Relaxed structures: amorphous SiO2/HfO2 with an oxide layer of 75% Mo and 25% Y

Each slab has the added oxide between SiO2 below and HfO2 above. Learned potentials melted, quenched and relaxed it. DFT then relaxed only its middle, for up to 12 steps.

A slab (Hf24Mo6O117Si24Y2), relaxed in r2SCAN:
173
Lattice="10.5 0 0 0 10.5 0 0 0 30" pbc="T T F"
O 1.109 0.936 5.141
O 3.78 10.468 5.062
O 6.567 9.819 5.321
O 9.047 0.356 5.352
O 8.426 7.992 5.479
Si 2.573 0.771 5.822
Si 8.095 9.594 5.853
Si 10.237 1.318 5.976
O 10.096 2.97 5.986
O 6.473 6.124 5.978
Si 5.128 10.182 5.986
O 3.135 2.263 6.16
O 8.878 5.301 6.225
Si 7.968 6.648 6.335
O 5.051 3.951 6.505
O 5.435 1.147 6.668
Si 9.962 4.317 6.948
O 4.681 8.892 6.871
Si 4.541 2.48 6.956
Si 5.628 5.337 7.129
O 0.673 5.413 7.228
O 2.347 10.496 7.257
O 10.433 0.871 7.531
O 8.275 9.634 7.466
O 2.32 7.533 7.646
O 4.578 6.407 7.736
O 7.896 7.128 7.904
Si 3.906 7.888 7.885
Si 0.96 6.769 8.122
O 10.276 7.886 8.109
O 6.603 4.826 8.327
Si 1.273 0.52 8.362
O 9.624 3.639 8.395
Si 8.754 8.41 8.418
O 4.354 2.448 8.563
O 1.88 1.81 9.172
O 3.856 8.456 9.384
O 1.397 9.811 9.496
Si 3.167 2.685 9.66
O 1.169 6.392 9.66
O 2.538 4.175 9.863
Si 6.771 4.879 9.907
O 8.418 8.976 9.877
Si 9.444 3.425 10.012
O 7.924 3.839 10.329
Si 2.705 9.184 10.285
O 7.197 6.343 10.431
O 5.326 4.548 10.544
Si 1.42 5.108 10.585
O 9.682 1.971 10.714
O 0.025 4.343 10.768
O 3.599 10.447 10.814
O 6.372 0.029 11.092
O 3.942 2.456 11.109
Si 7.75 9.638 11.213
O 2.36 8.256 11.546
Si 4.916 3.59 11.775
O 1.839 5.681 12.031
Si 7.396 6.806 11.954
O 8.981 10.363 11.975
O 7.245 8.384 12.081
Si 9.692 1.303 12.222
Mo 4.772 0.043 12.254
O 6.296 3.13 12.471
O 8.847 6.369 12.486
Si 1.926 7.201 12.716
O 0.71 1.233 12.845
O 4.726 8.987 12.789
O 6.293 6.108 12.91
O 4.221 4.376 13.024
O 0.44 7.729 13.107
O 3.4 0.831 13.272
O 8.71 2.049 13.302
O 6.171 0.669 13.588
Si 9.624 7.07 13.719
Si 1.903 1.042 13.992
O 2.765 6.907 14.025
Mo 5.976 4.74 14.13
Mo 7.045 2.09 14.233
O 8.661 8.246 14.371
O 7.592 4.205 14.563
O 5.479 2.962 14.818
Y 2.89 4.889 14.765
O 9.837 5.955 14.849
O 2.129 2.456 14.858
O 1.634 10.271 14.925
O 5.101 5.589 15.347
O 7.432 1.556 15.825
Mo 8.31 8.924 16.046
O 6.692 9.54 16.051
O 0.38 7.833 16.306
O 1.359 5.131 16.381
O 9.458 10.208 16.358
O 3.526 3.858 16.644
O 3.956 0.991 16.662
Mo 10.417 6.015 16.682
Mo 2.704 2.2 16.829
Hf 1.14 9.612 16.813
O 1.217 1.225 17.053
O 8.461 7.499 17.105
O 9.282 4.711 17.169
Y 5.954 0.769 17.542
O 2.556 8.972 17.994
O 2.521 2.764 18.58
O 0.128 6.484 18.552
O 7.786 2.299 18.653
O 5.202 2.656 18.685
O 5.212 9.453 18.694
O 0.009 9.631 18.725
O 7.885 9.68 18.651
O 2.743 6.047 18.777
O 5.238 6.078 18.805
O 10.315 2.489 19.002
Hf 3.921 4.347 19.047
Hf 3.904 7.788 19.049
Hf 8.947 4.08 19.146
Hf 9.103 0.79 19.233
O 8.165 6.011 19.169
Hf 9.001 7.863 19.214
O 2.312 0.756 20.312
Hf 1.327 2.482 20.34
Hf 1.305 6.071 20.281
Hf 6.338 2.446 20.354
Hf 6.523 6.032 20.369
Hf 1.305 9.602 20.368
Hf 6.36 9.601 20.371
O 2.392 4.272 20.51
O 2.421 7.895 20.481
O 7.653 0.768 20.621
O 7.528 4.126 20.561
O 7.559 7.909 20.588
O 10.32 4.487 20.652
O 10.324 0.708 20.842
O 5.166 0.785 20.846
O 5.047 4.31 20.766
O 5.057 7.82 20.784
O 10.336 7.804 20.764
O 0.972 2.556 22.453
O 6.225 2.557 22.459
O 0.975 6.052 22.451
O 6.224 6.058 22.459
O 0.974 9.553 22.453
O 6.227 9.553 22.457
O 8.945 2.557 22.646
O 8.947 6.06 22.646
O 8.949 9.557 22.647
O 3.699 2.559 22.655
O 3.697 6.06 22.653
O 3.697 9.561 22.655
Hf 4.813 0.809 22.946
Hf 10.062 0.809 22.935
Hf 4.813 4.311 22.944
Hf 10.062 4.308 22.933
Hf 4.811 7.811 22.945
Hf 10.063 7.808 22.934
Hf 2.226 2.558 24.039
Hf 7.479 2.556 24.041
Hf 2.225 6.056 24.039
Hf 7.481 6.058 24.04
Hf 2.224 9.557 24.041
Hf 7.481 9.555 24.041
O 0.933 0.808 24.408
O 6.187 0.807 24.416
O 0.932 4.308 24.407
O 6.186 4.311 24.416
O 0.932 7.808 24.408
O 6.185 7.813 24.415
O 3.373 0.809 24.47
O 8.628 0.807 24.462
O 3.374 4.308 24.467
O 8.626 4.308 24.459
O 3.371 7.808 24.468
O 8.629 7.806 24.464

A slab (Hf24Mo6O117Si24Y2), relaxed in r2SCAN:
173
Lattice="10.5 0 0 0 10.5 0 0 0 30" pbc="T T F"
O 0.8 4.905 5.035
O 2.121 7.28 5.019
O 3.674 9.359 5.324
O 4.831 1.484 5.428
O 0.813 2.128 5.38
O 10.127 7.461 5.39
O 3.021 3.514 5.496
Si 0.868 6.426 5.603
O 6.137 9.443 5.659
Si 1.425 3.586 5.783
O 0.05 10.174 5.793
Si 4.831 10.38 5.903
Si 3.241 7.932 5.991
Si 4.372 2.923 6.184
O 5.405 4.219 6.169
O 4.287 6.705 6.175
Si 9.913 8.779 6.344
O 6.742 6.724 6.412
Si 0.687 0.964 6.53
O 8.355 8.876 6.573
Si 6.857 8.357 6.655
Si 5.452 5.758 6.782
O 1.055 6.288 7.221
O 2.126 0.716 7.273
O 1.073 3.748 7.359
O 2.691 8.242 7.508
O 4.603 10.493 7.495
O 4.023 2.496 7.727
O 10.264 1.556 7.754
O 0.096 8.623 7.806
Si 3.498 0.993 8.125
Si 1.317 7.613 8.111
O 6.269 8.581 8.141
O 5.309 5.519 8.389
Si 0.381 2.865 8.513
O 9.806 3.878 9.141
O 1.479 2.537 9.631
O 1.298 7.229 9.648
O 3.35 0.542 9.685
Si 6.65 8.753 9.708
O 5.045 3.338 9.816
Si 4.977 4.992 9.882
O 7.841 7.716 10.148
O 7.027 10.324 10.065
O 7.852 3.147 10.502
O 3.697 5.711 10.524
Si 9.246 3.932 10.646
O 5.361 8.411 10.648
Si 6.298 3.295 10.864
O 1.537 9.48 10.958
Si 2.698 0.12 11.122
O 6.134 4.945 11.102
O 9.073 5.463 11.116
Si 1.084 7.924 11.085
Si 1.374 2.817 11.227
Si 8.648 7.014 11.389
Si 6.979 0.554 11.529
O 10.266 3.006 11.562
O 10.038 7.858 11.57
O 6.079 1.913 11.691
O 1.947 4.242 11.658
O 2.136 1.507 11.809
Si 2.822 5.583 11.907
O 8.497 0.862 12.005
O 1.992 6.989 12.061
O 3.76 9.882 12.121
Si 5.116 8.987 12.161
O 6.332 9.991 12.548
O 7.778 7.112 12.742
O 5.237 7.791 13.239
O 3.586 5.328 13.276
O 0.588 0.107 13.376
Mo 9.471 0.772 13.59
Si 6.588 7.046 13.852
O 6.19 5.52 14.257
O 8.774 10.033 14.518
O 9.543 2.241 14.557
O 3.902 2.924 14.804
O 0.521 6.99 14.832
Hf 4.492 4.883 14.954
Y 0.894 9.209 15.097
O 7.069 7.75 15.218
O 2.78 0.347 15.33
O 9.694 4.87 15.87
O 5.754 1.541 16.01
O 3.666 6.344 16.039
Mo 3.348 1.77 16.111
Mo 10.192 6.511 16.327
O 0.146 0.425 16.367
O 1.893 2.664 16.578
O 9.949 8.417 16.576
O 2.283 8.489 16.637
Y 10.181 2.825 16.691
O 4.993 8.83 16.654
O 7.946 3.059 16.83
O 5.157 3.999 16.854
Mo 6.31 2.635 17.239
Mo 3.722 7.727 17.244
Hf 6.949 7.995 17.161
O 7.983 9.909 17.258
O 0.922 6.096 17.523
O 8.42 6.53 17.483
Mo 9.641 10.254 17.729
O 3.949 1.308 17.8
O 5.55 6.709 17.882
O 9.627 1.37 18.509
O 6.492 1.516 18.738
O 3.164 6.698 18.835
O 10.212 3.948 18.892
O 3.557 9.17 18.878
O 6.623 4.043 19.017
O 6.397 9.132 18.979
O 10.381 9.241 18.982
Hf 4.961 0.076 19.214
Hf 8.457 5.241 19.195
O 3.167 4.246 19.279
Hf 1.385 5.424 19.478
Hf 4.972 5.463 19.464
O 9.922 6.416 19.861
O 7.092 6.414 19.997
O 1.424 1.74 20.377
O 4.737 1.626 20.551
Hf 10.106 2.614 20.578
Hf 6.7 2.705 20.637
Hf 3.156 8.173 20.619
Hf 3.044 2.795 20.687
Hf 6.594 8.161 20.723
Hf 10.353 8.194 20.732
O 8.373 1.65 20.828
O 1.596 6.886 20.803
O 4.795 6.936 20.814
O 8.442 4.16 21.008
O 1.314 4.171 21.121
O 5.038 4.159 21.128
O 8.456 8.947 21.11
O 4.921 9.505 21.104
O 1.485 9.356 21.175
O 3.179 2.97 22.767
O 6.676 2.972 22.769
O 10.178 2.966 22.771
O 3.178 8.218 22.783
O 6.677 8.219 22.784
O 10.177 8.215 22.782
O 3.179 0.244 22.971
O 6.681 0.244 22.973
O 10.179 0.239 22.976
O 3.178 5.496 22.968
O 6.683 5.496 22.973
O 10.181 5.494 22.969
Hf 1.429 4.381 23.253
Hf 4.929 4.384 23.253
Hf 8.431 4.382 23.257
Hf 1.43 9.63 23.267
Hf 4.929 9.631 23.267
Hf 8.428 9.629 23.269
Hf 3.18 1.72 24.353
Hf 6.68 1.72 24.354
Hf 10.18 1.715 24.355
Hf 3.179 6.963 24.363
Hf 6.681 6.965 24.364
Hf 10.181 6.962 24.363
O 1.432 3.01 24.724
O 4.926 3.012 24.724
O 8.425 3.009 24.726
O 1.429 8.257 24.739
O 4.928 8.257 24.739
O 8.425 8.256 24.74
O 1.43 0.572 24.785
O 4.93 0.573 24.784
O 8.43 0.571 24.789
O 1.429 5.816 24.784
O 4.929 5.817 24.783
O 8.435 5.816 24.787

A slab (Hf24Mo6O117Si24Y2), relaxed in r2SCAN:
173
Lattice="10.5 0 0 0 10.5 0 0 0 30" pbc="T T F"
O 8.537 1.519 5.04
O 7.318 6.586 5.142
O 7.627 9.33 5.076
O 8.149 4.062 5.315
O 9.685 7.836 5.272
O 0.241 3.421 5.382
O 1.026 5.926 5.546
Si 9.214 2.897 5.699
O 5.529 4.662 5.687
Si 8.112 7.9 5.706
Si 7.677 0.293 5.77
O 2.837 4.144 5.934
Si 7.079 5.138 5.876
Si 0.442 7.311 6.125
O 6.146 0.677 6.204
Si 1.261 4.443 6.184
O 1.574 8.473 6.39
Si 4.309 4.074 6.612
O 4.557 2.524 6.925
O 8.451 0.153 7.188
O 9.367 2.627 7.297
O 7.882 7.853 7.327
Si 5.653 1.527 7.523
O 7.405 5.312 7.468
O 10.353 6.924 7.575
O 3.285 7.091 7.688
O 0.984 4.418 7.803
Si 2.449 8.462 7.774
O 4.376 4.827 8.047
Si 8.473 1.536 8.057
O 7.002 2.208 8.126
O 3.362 9.729 8.122
Si 7.291 6.694 8.316
O 5.745 7.101 8.464
Si 4.351 6.326 8.623
O 5.235 0.659 8.808
Si 0.099 7.552 9.056
O 1.468 8.407 9.052
Si 0.469 4.619 9.4
O 9.044 0.949 9.46
O 9.465 8.633 9.45
Si 4.098 10.242 9.452
O 9.397 4.171 9.606
O 8.028 6.446 9.694
O 0.42 6.195 9.886
O 4.537 8.853 10.127
O 4.202 6.288 10.248
Si 9.14 10.015 10.236
O 6.858 4.138 10.342
Si 8.253 4.999 10.397
O 3.412 0.605 10.637
O 1.278 3.874 10.614
O 7.653 9.777 10.893
Si 4.58 7.6 11.136
O 4.266 3.33 11.213
O 10.413 10.151 11.21
Mo 5.793 3.68 11.811
O 6.064 7.782 11.825
O 8.439 5.423 11.923
Si 6.622 9.309 12.044
Si 3.62 0.384 12.248
O 1.187 1.772 12.193
Si 1.075 3.393 12.201
O 3.41 7.633 12.242
O 5.233 10.188 12.281
Si 0.74 0.253 12.459
O 2.227 10.029 12.642
O 6.436 2.299 12.681
O 10.04 3.626 12.682
O 5.71 4.964 13.089
O 2.002 4.075 13.34
Si 9.168 4.862 13.263
O 3.89 1.424 13.405
O 7.428 9.631 13.432
O 10.167 0.028 13.656
O 9.948 5.989 14.021
Mo 3.114 7.91 14.063
O 7.992 4.251 14.224
Y 5.715 0.82 14.371
Si 8.782 10.054 14.371
O 1.48 8.177 14.582
O 4.186 9.171 14.609
O 3.577 6.375 14.756
O 8.077 0.914 14.967
O 4.499 3.817 15.045
Mo 6.228 4.324 14.962
Hf 2.541 4.377 15.259
O 9.019 8.916 15.414
Y 10.232 7.188 15.738
O 6.635 2.667 15.774
O 6.357 5.582 16.054
O 1.968 2.755 16.179
O 1.422 5.79 16.18
O 5.419 0.018 16.445
O 10.121 1.639 16.494
Mo 8.411 2.064 16.534
O 3.701 8.022 17.142
O 8.627 3.714 17.249
O 2.766 0.189 17.446
Mo 4.242 9.698 17.444
O 0.867 8.037 17.542
O 6.657 8.073 17.471
O 3.232 4.737 17.611
O 8.954 6.382 17.623
Hf 1.432 1.777 17.756
Hf 2.336 6.553 17.832
O 7.936 1.111 17.901
Mo 7.883 7.591 18.525
O 9.044 8.953 18.717
O 0.39 0.286 18.898
O 0.003 2.864 19.013
Hf 9.261 4.664 18.982
O 0.618 5.613 18.982
O 5.391 2.862 19.111
O 4.875 9.798 19.084
Hf 0.531 8.827 19.285
O 2.493 2.46 19.365
Hf 3.928 4.138 19.37
O 4.581 6.083 19.366
O 7.657 5.842 19.635
Hf 9.159 1.271 19.703
O 2.179 7.574 19.708
O 8.188 3.09 20.003
O 7.074 8.13 20.178
O 7.483 0.623 20.58
Hf 5.916 6.387 20.721
Hf 6.356 2.572 20.757
Hf 1.129 2.991 20.823
Hf 5.946 9.786 20.841
O 2.487 4.576 20.882
Hf 1.188 6.231 20.861
O 10.407 7.839 21.015
O 5.339 4.412 21.233
O 10.317 4.562 21.183
O 5.036 1.05 21.302
O 10.337 1.362 21.283
O 4.931 8.064 21.362
O 1.022 2.783 22.942
O 6.27 2.788 22.921
O 1.021 6.288 22.945
O 6.268 6.292 22.924
O 1.022 9.79 22.943
O 6.267 9.799 22.92
O 3.74 2.79 23.125
O 8.995 2.785 23.129
O 3.738 6.292 23.121
O 8.995 6.289 23.132
O 3.738 9.791 23.123
O 8.994 9.788 23.127
Hf 4.857 1.042 23.404
Hf 10.113 1.037 23.424
Hf 4.856 4.542 23.405
Hf 10.11 4.537 23.427
Hf 4.855 8.043 23.402
Hf 10.111 8.039 23.426
Hf 2.277 2.788 24.524
Hf 7.518 2.786 24.51
Hf 2.277 6.289 24.524
Hf 7.518 6.29 24.511
Hf 2.277 9.789 24.525
Hf 7.518 9.79 24.509
O 0.982 1.041 24.901
O 3.426 1.038 24.941
O 6.225 1.046 24.881
O 8.668 1.036 24.943
O 0.98 4.539 24.901
O 3.424 4.541 24.939
O 6.224 4.543 24.878
O 8.664 4.536 24.942
O 0.981 8.041 24.901
O 3.425 8.039 24.94
O 6.225 8.048 24.874
O 8.665 8.04 24.944

A slab (Hf24Mo6O117Si24Y2), relaxed in r2SCAN:
173
Lattice="10.5 0 0 0 10.5 0 0 0 30" pbc="T T F"
O 0.289 7.352 5.052
O 8.168 8.371 5.051
O 7.539 0.433 5.211
O 5.524 9.154 5.182
O 8.546 5.795 5.26
O 2.95 8.216 5.257
O 7.878 3.098 5.586
Si 9.219 7.242 5.585
Si 7.068 9.426 5.653
O 3.415 0.221 5.913
Si 4.06 9.236 5.912
O 9.895 1.526 5.98
O 10.325 4.081 5.957
Si 1.636 7.568 5.979
Si 8.265 1.59 6.088
O 1.94 2.366 6.106
Si 8.732 4.411 6.079
Si 0.412 2.685 6.522
O 2.099 6.208 6.752
Si 2.875 1.327 6.957
O 9.375 7.399 7.203
O 1.203 8.597 7.169
O 7.112 9.356 7.285
O 4.313 8.902 7.463
O 4.19 2.051 7.603
O 8.316 4.594 7.623
O 7.849 1.303 7.667
O 9.588 9.929 7.916
Si 10.303 8.498 7.966
O 1.874 0.763 8.147
O 0.317 2.795 8.151
O 5.764 4.244 8.152
O 3.12 4.274 8.177
Si 2.657 5.803 8.226
Si 8.041 10.284 8.252
Si 4.426 3.384 8.505
O 3.954 6.67 8.682
Si 7.222 4.642 8.762
Si 4.47 8.169 8.886
Si 0.972 1.67 9.163
O 7.573 6.142 9.26
O 1.526 6.022 9.365
O 5.98 8.053 9.409
O 10.439 8.036 9.467
O 7.605 10.275 9.769
O 0.062 0.743 10.149
O 1.98 2.423 10.191
O 4.418 3.292 10.155
O 7.309 3.782 10.168
O 3.836 8.936 10.18
Si 6.839 7.069 10.327
O 4.194 0.872 10.54
Si 3.421 2.238 10.861
Mo 0.995 7.127 10.871
O 7.779 8.027 11.226
Si 7.584 9.641 11.248
O 6.063 5.959 11.268
Si 4.452 9.964 11.277
Si 6.921 4.586 11.515
Si 0.005 10.362 11.544
O 2.503 7.003 11.633
O 0.727 8.937 11.571
O 6.022 9.878 11.745
O 10.419 6.141 11.811
O 8.901 10.289 11.982
O 8.223 5.024 12.324
O 3.134 2.168 12.504
O 0.958 0.688 12.642
O 6.045 3.666 12.581
O 3.496 10.019 12.619
Si 2.514 0.703 13.1
O 0.608 3.95 13.184
Mo 9.656 4.925 13.535
O 3.81 4.574 14.192
O 10.474 8.968 14.197
Mo 5.524 4.254 14.251
O 10.011 6.25 14.521
Y 2.082 3.28 14.584
O 8.761 3.821 14.638
O 2.556 1.025 14.703
O 6.525 9.292 14.71
O 6.245 5.716 14.874
O 7.8 1.195 15.517
O 5.769 3.045 15.464
Mo 0.261 9.43 15.771
O 10.355 0.628 15.902
Mo 6.654 10.447 15.938
O 0.668 3.81 16.149
O 2.04 9.251 16.188
O 5.087 0.854 16.334
Y 9.298 2.675 16.453
O 4.421 7.459 16.538
O 2.969 2.825 16.674
Hf 3.06 0.75 16.797
O 7.812 6.804 16.766
Hf 5.868 6.275 16.887
O 9.939 8.248 16.927
O 4.812 4.682 17.34
O 7.266 9.686 17.434
O 7.563 3.69 17.532
Hf 5.425 2.874 17.704
Hf 2.922 7.863 17.727
Si 8.888 7.332 17.785
Hf 1.778 4.019 17.897
O 3.754 9.71 17.971
O 1.386 0.636 18.141
O 2.077 6.01 18.117
O 3.983 1.667 18.535
O 10.477 3.299 18.628
O 9.1 1.145 18.655
O 9.46 6.096 18.748
O 6.452 6.243 18.925
O 1.191 8.547 18.944
O 6.35 1.102 19.058
O 8.495 8.244 19.094
Hf 7.845 4.721 19.174
O 3.9 7.478 19.443
Hf 7.894 10.194 19.449
Hf 4.567 0.037 19.62
O 6.042 3.7 19.603
Si 9.784 2.253 19.68
O 2.619 4.081 19.721
Mo 1.069 10.228 19.661
O 6.082 9.172 20.114
O 8.562 3.178 20.34
Hf 2.771 5.907 20.286
O 0.375 1.398 20.53
O 10.001 9.458 20.545
O 2.602 10.199 20.483
Hf 5.97 7.226 20.604
Hf 9.77 7.411 20.675
Hf 6.471 2.206 20.86
O 0.937 6.375 21.068
O 7.961 6.415 21.098
O 7.848 0.753 21.177
O 4.777 1.166 21.232
O 4.57 5.979 21.273
O 2.752 2.288 22.883
O 6.248 2.285 22.881
O 9.751 2.283 22.881
O 2.744 7.536 22.877
O 6.251 7.534 22.879
O 9.753 7.533 22.879
O 2.749 5.01 23.072
O 6.251 5.008 23.073
O 9.751 5.005 23.068
O 2.751 10.262 23.073
O 6.25 10.258 23.071
O 9.751 10.257 23.07
Hf 1.001 0.878 23.364
Hf 4.501 0.879 23.365
Hf 8.001 0.876 23.363
Hf 0.999 6.128 23.361
Hf 4.5 6.126 23.36
Hf 8.002 6.125 23.361
Hf 2.75 3.542 24.465
Hf 6.25 3.54 24.464
Hf 9.751 3.541 24.463
Hf 2.749 8.79 24.461
Hf 6.25 8.791 24.461
Hf 9.751 8.79 24.462
O 8 2.249 24.833
O 1.001 2.25 24.836
O 4.501 2.251 24.837
O 1 7.499 24.835
O 4.496 7.5 24.828
O 8.002 7.499 24.831
O 0.998 4.692 24.89
O 4.5 4.692 24.89
O 8.002 4.691 24.891
O 0.999 9.941 24.891
O 4.501 9.941 24.89
O 7.999 9.94 24.89

A slab (Hf24Mo6O117Si24Y2), relaxed in r2SCAN:
173
Lattice="10.5 0 0 0 10.5 0 0 0 31" pbc="T T F"
O 8.62 4.161 5.479
O 0.747 5.16 5.637
O 5.714 4.137 5.671
O 2.702 7.331 5.765
O 5.277 7.773 5.951
O 3.892 2.138 6.099
Si 7.195 4.681 6.149
O 7.341 6.293 6.088
Si 10.064 4.243 6.299
O 3.81 9.864 6.276
O 3.202 4.806 6.387
Si 2.022 5.938 6.354
Si 4.367 3.67 6.522
Si 3.845 8.242 6.519
O 0.061 2.708 6.648
O 7.486 8.92 6.737
Si 6.628 7.547 6.805
O 9.301 0.423 6.917
Si 3.911 0.792 7.057
Si 8.727 9.537 7.568
O 7.202 4.192 7.687
O 1.394 6.51 7.737
O 9.757 8.275 7.651
Si 9.943 1.676 7.772
O 9.688 4.899 7.75
O 2.667 0.768 8.068
O 5.21 1.019 8.053
O 4.679 3.568 8.111
O 3.847 7.892 8.123
O 6.277 7.185 8.372
Si 0.535 7.675 8.457
Si 8.517 4.153 8.607
O 8.979 2.593 8.724
O 1.433 8.998 8.701
O 0.371 0.977 8.903
Si 5.148 2.332 9.04
O 8.257 10.079 9.019
Si 1.675 0.043 9.105
Si 4.896 7.31 9.23
O 6.495 2.747 9.828
O 8.25 5.045 9.906
O 4.368 5.925 9.919
O 0.152 7.071 9.907
O 4.047 1.988 10.177
O 5.006 8.305 10.47
O 2.194 0.025 10.603
Si 8.261 10.332 10.643
O 8.211 1.366 11.148
Si 7.073 2.48 11.341
O 9.645 9.743 11.293
O 6.847 9.824 11.255
Si 3.71 5.583 11.381
O 2.175 6.124 11.377
Si 0.598 6.567 11.386
Si 8.398 5.152 11.513
Si 4.147 2.495 11.706
O 3.635 4.001 11.712
O 9.968 5.455 11.796
Si 5.514 9.093 11.777
O 7.834 3.724 12.024
Si 2.719 0.076 12.094
O 5.681 2.185 12.161
O 7.41 6.245 12.192
O 4.155 9.863 12.259
O 0.482 7.808 12.419
O 4.727 6.077 12.549
O 3.066 1.616 12.588
Si 10.476 9.317 12.644
O 5.987 8.224 13.044
O 1.423 10.139 12.998
Si 6.144 6.62 13.172
O 0.551 2.438 13.748
O 1.184 5.328 13.8
O 9.496 9.488 13.899
O 8.444 2.008 14.008
O 6.755 0.165 14.413
O 6.07 3.033 14.563
O 6.37 6.185 14.719
O 4.275 0.963 15.02
Y 2.264 1.682 15.013
Mo 9.788 2.34 14.979
O 3.298 3.614 15.035
O 9.068 5.833 14.998
Mo 2.087 5.053 15.186
O 3.423 6.177 15.184
Mo 5.897 1.52 15.377
Hf 8.347 10.081 15.392
O 10.171 0.77 15.778
O 0.998 3.345 16.021
Y 5.08 4.755 15.954
O 7.993 8.242 16.126
Mo 8.127 6.403 16.262
O 9.019 3.375 16.442
O 5.369 9.656 16.549
O 7.539 1.133 16.596
O 1.263 5.748 16.757
O 5.567 2.588 16.975
O 7.037 5.039 16.961
O 2.556 1.021 17.231
O 3.044 8.077 17.261
Hf 0.04 4.223 17.61
O 9.327 6.267 17.627
Hf 7.433 2.948 17.782
Mo 4.646 8.717 17.772
O 4.024 5.394 17.911
O 5.794 7.391 18.13
Hf 2.36 6.435 18.486
O 0.774 2.54 18.636
Mo 1.974 1.29 18.85
O 8.894 4.16 18.937
O 0.938 5.101 19.212
O 4.459 9.867 19.184
O 6.139 3.838 19.273
O 8.1 1.912 19.434
O 1.022 10.402 19.382
O 0.835 7.583 19.532
Hf 5.317 5.821 19.636
O 3.626 7.361 19.744
O 7.716 9.307 19.687
Hf 9.718 6.069 19.885
O 3.248 1.876 20.008
O 7.613 6.213 19.971
O 3.758 4.763 20.474
Hf 7.673 0.48 20.728
Hf 7.716 3.761 20.754
Hf 0.546 9.005 20.899
Hf 4.646 3.102 20.967
Hf 4.279 8.832 20.961
O 5.61 7.283 21.145
Hf 7.5 7.942 21.078
O 9.512 7.579 21.244
O 6.38 2.077 21.273
O 9.389 4.763 21.422
O 9.491 10.314 21.445
O 6.056 4.687 21.503
O 2.453 9.588 21.451
O 6.039 9.87 21.495
O 0.748 3.473 23.075
O 4.246 3.478 23.073
O 7.755 3.473 23.075
O 0.751 8.722 23.083
O 4.25 8.727 23.081
O 7.759 8.722 23.084
O 7.751 0.749 23.277
O 0.747 0.75 23.278
O 4.248 0.752 23.272
O 0.749 6.001 23.276
O 4.251 6.005 23.268
O 7.751 6.002 23.273
Hf 2.5 4.89 23.556
Hf 6 4.891 23.556
Hf 9.5 4.888 23.561
Hf 2.497 10.139 23.565
Hf 5.998 10.14 23.565
Hf 9.5 10.137 23.569
Hf 0.748 2.228 24.663
Hf 4.247 2.228 24.657
Hf 7.749 2.225 24.661
Hf 0.751 7.473 24.667
Hf 4.252 7.475 24.663
Hf 7.753 7.472 24.666
O 2.497 3.523 25.031
O 5.997 3.522 25.027
O 9.498 3.522 25.037
O 2.499 8.771 25.039
O 6.002 8.771 25.037
O 9.503 8.769 25.046
O 2.498 1.082 25.087
O 5.996 1.082 25.085
O 9.497 1.08 25.091
O 2.504 6.328 25.084
O 6 6.328 25.084
O 9.499 6.327 25.089
